Relaxed structures: Pnma YAlO3(110) on Pnma BaCO3(100)

1 cell of YAlO3(110) on 1 of BaCO3(100), with [001] along [010]; the film is strained by +3.0% and −1.7% in the plane and −0.5% along its normal. The learned potential PET-MAD placed the film on the substrate, for up to three pairs of terminations. DFT then relaxed up to 6 Å on each side of the interface, with the rest of the substrate held and the rest of the film rigid, and the same atoms of each slab alone.

The interface (18 Al, 12 Ba, 12 C, 90 O and 18 Y atoms), relaxed in r2SCAN+rVV10:
150
Lattice="5.3228 0 0 0 8.9186 0 0 0 51.2" pbc="T T F"
O 0.221 1.583 6.546
C 1.335 2.238 6.528
O 1.337 3.523 6.542
O 2.446 1.579 6.571
Ba 3.994 3.58 7.394
Ba 1.326 8.274 7.494
O 2.872 6.088 8.363
O 5.106 6.087 8.373
C 3.989 6.724 8.391
O 3.99 8.019 8.381
O 1.331 0.887 9.625
C 1.332 2.182 9.58
O 0.215 2.82 9.583
O 2.448 2.82 9.587
Ba 1.333 5.201 10.505
Ba 3.991 0.742 10.608
O 3.992 5.343 11.558
C 3.992 6.636 11.607
O 2.871 7.284 11.608
O 5.113 7.284 11.608
O 0.21 1.635 12.664
O 2.452 1.635 12.664
C 1.331 2.283 12.665
O 1.331 3.576 12.714
Ba 3.992 3.711 13.73
Ba 1.331 8.171 13.678
O 2.871 6.094 14.744
O 5.113 6.094 14.744
C 3.992 6.742 14.743
O 3.992 8.036 14.694
O 1.331 0.883 15.85
C 1.331 2.176 15.801
O 0.21 2.825 15.8
O 2.452 2.825 15.8
Ba 1.331 5.207 16.814
Ba 3.992 0.748 16.865
O 3.992 5.343 17.83
C 3.992 6.636 17.879
O 2.871 7.284 17.879
O 5.113 7.284 17.879
O 0.21 1.635 18.936
O 2.452 1.635 18.936
C 1.331 2.283 18.936
O 1.33 3.57 19.01
Ba 1.335 8.173 19.949
Ba 3.994 3.7 20.036
O 5.073 6.067 20.955
C 3.966 6.727 21.042
O 3.983 8.012 20.99
O 2.849 6.089 21.137
O 1.541 1.075 21.868
O 0.253 2.891 22.068
C 1.348 2.254 22.296
O 2.269 2.833 23.029
Ba 1.09 5.393 23.242
Ba 4.167 0.626 23.298
O 4.407 6.988 24.102
O 3.811 4.909 24.659
C 3.649 6.196 24.737
O 2.096 0.317 24.77
O 4.878 2.19 25.382
Y 1.813 2.432 25.368
O 2.617 6.627 25.388
O 0.957 4.49 25.532
Al 2.148 8.302 26.249
Al 4.692 3.985 26.268
O 3.121 3.179 26.976
O 1.662 1.008 27.303
O 4.268 5.436 27.332
O 0.966 7.408 27.256
O 3.601 8.184 27.299
Y 4.742 1.159 27.386
Y 1.965 5.327 27.383
O 0.475 3.313 27.709
Al 4.713 6.967 28.235
Al 2.039 2.543 28.444
O 3.533 1.668 29.136
Y 2.073 8.556 29.246
O 2.455 4.078 29.366
O 0.531 5.911 29.404
O 5.133 8.459 29.447
O 3.193 6.633 29.454
Y 4.7 3.974 29.596
O 0.906 1.882 29.787
Al 4.69 1.042 30.528
Al 2.036 5.5 30.48
O 3.146 0.139 31.196
Y 4.657 7.106 31.364
O 4.244 2.57 31.473
O 0.921 4.347 31.554
O 3.584 5.12 31.572
O 1.583 6.896 31.655
Y 1.996 2.362 31.763
O 0.484 0.408 31.93
Al 4.696 3.972 32.634
Al 2.034 8.43 32.635
O 3.584 7.532 33.338
Y 2.073 5.578 33.506
O 2.485 1.044 33.615
O 0.486 2.821 33.694
O 3.147 3.594 33.715
O 5.146 5.372 33.796
Y 4.734 0.836 33.905
O 0.922 7.802 34.073
Al 2.034 2.444 34.777
Al 4.696 6.905 34.777
O 3.146 6.006 35.481
Y 4.657 4.054 35.649
O 0.921 1.295 35.839
O 4.244 8.436 35.758
O 3.584 2.068 35.857
O 1.583 3.844 35.94
Y 1.996 8.228 36.048
O 0.484 6.275 36.215
Al 4.696 0.919 36.919
Al 2.034 5.377 36.92
O 3.584 4.48 37.623
Y 2.073 2.526 37.791
O 2.485 6.91 37.901
O 3.147 0.541 38
O 0.486 8.688 37.98
O 5.146 2.319 38.081
Y 4.734 6.702 38.19
O 0.922 4.75 38.358
Al 4.694 3.854 39.059
Al 2.034 8.303 39.088
O 3.143 2.98 39.723
Y 4.677 0.95 39.894
O 4.255 5.374 40.094
O 0.892 7.172 40.13
O 1.581 0.806 40.189
O 3.565 7.913 40.176
Y 2.01 5.231 40.276
O 0.519 3.226 40.457
Al 2.048 2.33 41.119
Al 4.683 6.81 41.363
O 3.603 1.489 41.77
Y 2.053 8.458 42.135
O 2.528 3.835 42.171
O 0.503 5.6 42.284
O 3.07 6.408 42.339
Y 4.769 3.627 42.36
O 5.169 8.276 42.404
O 0.96 1.737 42.62
Al 4.507 0.827 43.221
Al 2.009 5.274 43.183
O 2.965 0.23 43.992
O 4.412 2.403 44.182
Y 2.216 2.366 44.367
O 1.86 4.455 44.661

The strained slab of Pnma YAlO3(110) alone (18 Al, 54 O and 18 Y atoms), relaxed in r2SCAN+rVV10:
90
Lattice="5.3228 0 0 0 8.9186 0 0 0 33.6" pbc="T T F"
O 2.241 0.463 6.934
Y 1.851 2.54 7.19
O 4.977 2.482 7.388
O 1.087 4.655 7.594
Al 4.875 4.056 8.355
Al 2.05 8.541 8.393
O 3.103 3.154 8.95
Y 4.611 1.26 9.204
O 4.214 5.527 9.17
O 0.981 7.406 9.226
O 3.548 8.202 9.299
O 1.527 1.056 9.409
Y 2.01 5.351 9.44
O 0.457 3.394 9.802
Al 4.7 6.997 10.208
Al 2.009 2.555 10.458
O 3.537 1.66 11.11
Y 2.045 8.571 11.302
O 2.474 4.077 11.387
O 0.502 5.897 11.391
O 3.172 6.626 11.442
O 5.125 8.431 11.476
Y 4.702 3.942 11.678
O 0.91 1.905 11.849
Al 4.686 1.034 12.513
Al 2.026 5.5 12.488
O 3.136 0.137 13.215
Y 4.648 7.104 13.382
O 4.235 2.568 13.492
O 0.912 4.345 13.572
O 3.575 5.118 13.59
O 1.574 6.894 13.673
Y 1.986 2.36 13.781
O 0.474 0.406 13.948
Al 4.687 3.969 14.652
Al 2.024 8.428 14.654
O 3.574 7.53 15.357
Y 2.064 5.576 15.524
O 2.476 1.042 15.634
O 0.476 2.819 15.713
O 3.137 3.591 15.734
O 5.137 5.369 15.814
Y 4.725 0.834 15.923
O 0.912 7.8 16.091
Al 2.024 2.442 16.795
Al 4.686 6.902 16.796
O 3.136 6.003 17.5
Y 4.648 4.052 17.667
O 4.235 8.434 17.777
O 0.912 1.293 17.857
O 3.575 2.065 17.875
O 1.574 3.842 17.958
Y 1.986 8.226 18.066
O 0.474 6.272 18.233
Al 4.687 0.917 18.937
Al 2.024 5.375 18.939
O 3.574 4.478 19.642
Y 2.064 2.523 19.81
O 2.476 6.908 19.919
O 3.137 0.539 20.019
O 0.476 8.685 19.998
O 5.137 2.317 20.099
Y 4.725 6.7 20.208
O 0.912 4.747 20.376
Al 4.685 3.851 21.077
Al 2.024 8.301 21.107
O 3.134 2.977 21.741
Y 4.668 0.948 21.912
O 4.245 5.371 22.112
O 0.883 7.17 22.148
O 1.572 0.804 22.208
O 3.556 7.91 22.195
Y 2 5.228 22.294
O 0.51 3.223 22.475
Al 2.039 2.328 23.137
Al 4.673 6.807 23.381
O 3.593 1.486 23.788
O 2.518 3.832 24.189
Y 2.043 8.455 24.153
O 0.493 5.598 24.302
Y 4.759 3.625 24.378
O 3.06 6.406 24.357
O 5.159 8.274 24.422
O 0.95 1.735 24.639
Al 4.498 0.824 25.239
Al 2 5.272 25.201
O 2.956 0.228 26.011
O 4.403 2.401 26.201
Y 2.206 2.364 26.386
O 1.85 4.453 26.679

The interface (18 Al, 12 Ba, 12 C, 90 O and 18 Y atoms), relaxed in r2SCAN+rVV10:
150
Lattice="5.3228 0 0 0 8.9186 0 0 0 51.2" pbc="T T F"
O 0.221 1.583 6.723
O 2.446 1.579 6.748
C 1.335 2.238 6.704
O 1.337 3.523 6.718
Ba 3.994 3.58 7.57
Ba 1.326 8.274 7.671
O 2.872 6.088 8.539
O 5.106 6.087 8.55
C 3.989 6.724 8.567
O 3.99 8.019 8.558
O 1.331 0.887 9.801
C 1.332 2.182 9.756
O 0.215 2.82 9.759
O 2.448 2.82 9.764
Ba 1.333 5.201 10.681
Ba 3.991 0.742 10.784
O 3.992 5.343 11.735
C 3.992 6.636 11.784
O 2.871 7.284 11.785
O 5.113 7.284 11.785
O 0.21 1.635 12.841
O 2.452 1.635 12.841
C 1.331 2.283 12.842
O 1.331 3.576 12.891
Ba 3.992 3.711 13.906
Ba 1.331 8.171 13.855
O 2.871 6.094 14.92
O 5.113 6.094 14.92
C 3.992 6.742 14.919
O 3.992 8.036 14.87
O 1.331 0.883 16.026
C 1.331 2.176 15.977
O 0.21 2.825 15.977
O 2.452 2.825 15.977
Ba 3.992 0.748 17.042
Ba 1.331 5.207 16.991
O 3.992 5.343 18.006
C 3.992 6.636 18.055
O 2.871 7.284 18.056
O 5.113 7.284 18.056
O 0.21 1.635 19.112
O 2.452 1.635 19.112
C 1.331 2.283 19.113
O 1.33 3.569 19.185
Ba 1.326 8.181 20.129
Ba 3.99 3.676 20.207
O 2.926 6.068 21.053
C 4.028 6.738 21.173
O 4.002 8.018 21.164
O 5.143 6.092 21.259
O 1.149 0.928 22.208
O 2.342 2.813 22.199
C 1.259 2.168 22.487
O 0.301 2.78 23.121
Ba 1.599 5.326 23.249
Ba 3.594 0.609 23.619
O 3.693 6.865 24.097
C 4.544 6.362 24.873
O 0.368 6.966 25.114
O 1.476 0.517 25.323
O 4.435 5.169 25.355
O 3.745 2.364 25.498
O 1.744 4.376 25.492
Y 0.617 2.521 25.643
Al 3.243 3.925 26.411
Al 0.573 8.488 26.518
O 4.362 7.719 27.069
Y 0.687 5.589 27.234
O 0.141 1.093 27.45
O 4.862 3.671 27.483
Y 3.233 0.903 27.602
O 2.152 2.853 27.551
O 2.881 5.386 27.591
O 1.734 7.81 27.71
Al 3.326 6.965 28.459
Al 0.606 2.496 28.59
O 4.871 6.094 29.202
Y 3.31 4.124 29.425
O 3.702 8.501 29.489
O 1.701 1.335 29.618
O 4.37 2.132 29.62
O 1.06 3.908 29.715
Y 0.643 8.27 29.799
O 2.169 6.346 29.953
Al 3.264 0.971 30.667
Al 0.618 5.443 30.67
O 4.384 4.537 31.379
Y 0.572 2.585 31.547
O 0.16 6.967 31.656
O 2.159 8.745 31.737
O 4.822 0.599 31.755
O 2.821 2.375 31.838
Y 3.234 6.759 31.946
O 1.722 4.806 32.113
Al 3.272 3.908 32.818
Al 0.612 8.369 32.817
O 4.822 3.011 33.521
Y 3.311 1.057 33.689
O 3.723 5.441 33.798
O 1.724 7.219 33.877
O 4.385 7.991 33.898
O 1.061 0.85 33.979
Y 0.649 5.233 34.088
O 2.16 3.281 34.256
Al 0.611 2.383 34.96
Al 3.272 6.841 34.96
O 4.384 1.484 35.664
Y 0.572 8.451 35.832
O 0.16 3.915 35.941
O 2.159 5.692 36.022
O 4.822 6.465 36.04
O 2.821 8.241 36.123
Y 3.234 3.707 36.231
O 1.722 1.753 36.398
Al 3.272 0.856 37.103
Al 0.612 5.316 37.102
O 4.822 8.877 37.806
Y 3.311 6.923 37.974
O 3.723 2.389 38.084
O 1.724 4.166 38.163
O 4.385 4.938 38.183
O 1.061 6.716 38.264
Y 0.649 2.181 38.373
O 2.16 0.228 38.541
Al 0.608 8.239 39.241
Al 3.273 3.769 39.31
O 4.372 7.317 39.967
Y 0.559 5.4 40.074
O 0.159 0.827 40.218
O 2.159 2.57 40.228
O 4.879 3.419 40.302
Y 3.231 0.63 40.485
O 2.795 5.133 40.539
O 1.706 7.572 40.667
Al 0.681 2.255 41.321
Al 3.195 6.703 41.463
O 4.755 5.829 42.165
O 1.75 1.047 42.418
O 4.478 1.937 42.382
O 3.659 8.274 42.355
O 1.237 3.634 42.478
Y 3.436 3.852 42.587
Y 0.567 8.092 42.603
O 1.976 6.213 43.017
Al 0.64 5.11 43.262
Al 3.507 0.834 43.48
O 5.037 0.294 44.35
Y 0.704 2.227 44.332
O 4.969 4.234 44.371
O 2.837 2.138 44.493

The strained slab of Pnma YAlO3(110) alone (18 Al, 54 O and 18 Y atoms), relaxed in r2SCAN+rVV10:
90
Lattice="5.3228 0 0 0 8.9186 0 0 0 33.6" pbc="T T F"
O 3.708 2.588 7.29
O 1.565 0.517 7.395
Y 0.524 2.516 7.416
O 1.511 4.443 7.422
Al 3.037 3.903 8.289
Al 0.584 8.555 8.504
O 4.57 7.46 8.748
Y 3.112 0.892 9.171
Y 0.656 5.575 9.162
O 5.309 1.106 9.295
O 4.786 3.701 9.343
O 2.064 2.807 9.385
O 2.888 5.391 9.401
O 1.792 7.828 9.589
Al 3.349 6.96 10.297
Al 0.537 2.492 10.434
O 4.834 6.096 11.091
O 3.741 8.53 11.221
Y 3.308 4.115 11.279
O 1.667 1.333 11.456
O 4.385 2.175 11.528
O 1.056 3.928 11.527
Y 0.654 8.273 11.683
O 2.163 6.346 11.784
Al 3.267 0.977 12.451
Al 0.612 5.43 12.519
O 4.383 4.521 13.216
Y 0.571 2.569 13.384
O 0.159 6.952 13.493
O 4.821 0.583 13.592
O 2.159 8.729 13.574
O 2.82 2.359 13.675
Y 3.233 6.743 13.783
O 1.721 4.79 13.95
Al 3.271 3.893 14.655
Al 0.611 8.353 14.654
O 4.821 2.995 15.358
Y 3.311 1.041 15.526
O 3.723 5.425 15.636
O 1.723 7.203 15.714
O 4.384 7.975 15.735
O 1.06 0.835 15.816
Y 0.648 5.217 15.925
O 2.159 3.265 16.093
Al 0.61 2.368 16.797
Al 3.271 6.826 16.797
O 4.383 1.468 17.502
Y 0.571 8.435 17.669
O 0.159 3.899 17.779
O 2.159 5.676 17.859
O 4.821 6.449 17.877
O 2.82 8.226 17.96
Y 3.233 3.691 18.068
O 1.721 1.738 18.235
Al 3.271 0.84 18.941
Al 0.611 5.301 18.939
O 4.821 8.862 19.643
Y 3.311 6.907 19.811
O 3.723 2.373 19.921
O 1.723 4.151 20
O 4.384 4.923 20.02
O 1.06 6.701 20.101
Y 0.648 2.165 20.21
O 2.159 0.212 20.378
Al 3.273 3.754 21.148
Al 0.607 8.224 21.078
O 4.371 7.302 21.804
Y 0.558 5.385 21.911
O 0.158 0.812 22.055
O 2.158 2.554 22.065
O 4.878 3.403 22.139
Y 3.23 0.614 22.322
O 2.795 5.118 22.376
O 1.706 7.556 22.504
Al 0.68 2.24 23.158
Al 3.194 6.688 23.3
O 4.754 5.813 24.002
O 4.477 1.922 24.219
O 3.658 8.258 24.192
O 1.749 1.031 24.255
O 1.236 3.618 24.315
Y 3.435 3.836 24.424
Y 0.566 8.077 24.44
O 1.975 6.197 24.854
Al 0.64 5.095 25.099
Al 3.506 0.819 25.317
O 5.036 0.278 26.187
Y 0.703 2.211 26.169
O 4.968 4.218 26.208
O 2.836 2.122 26.33
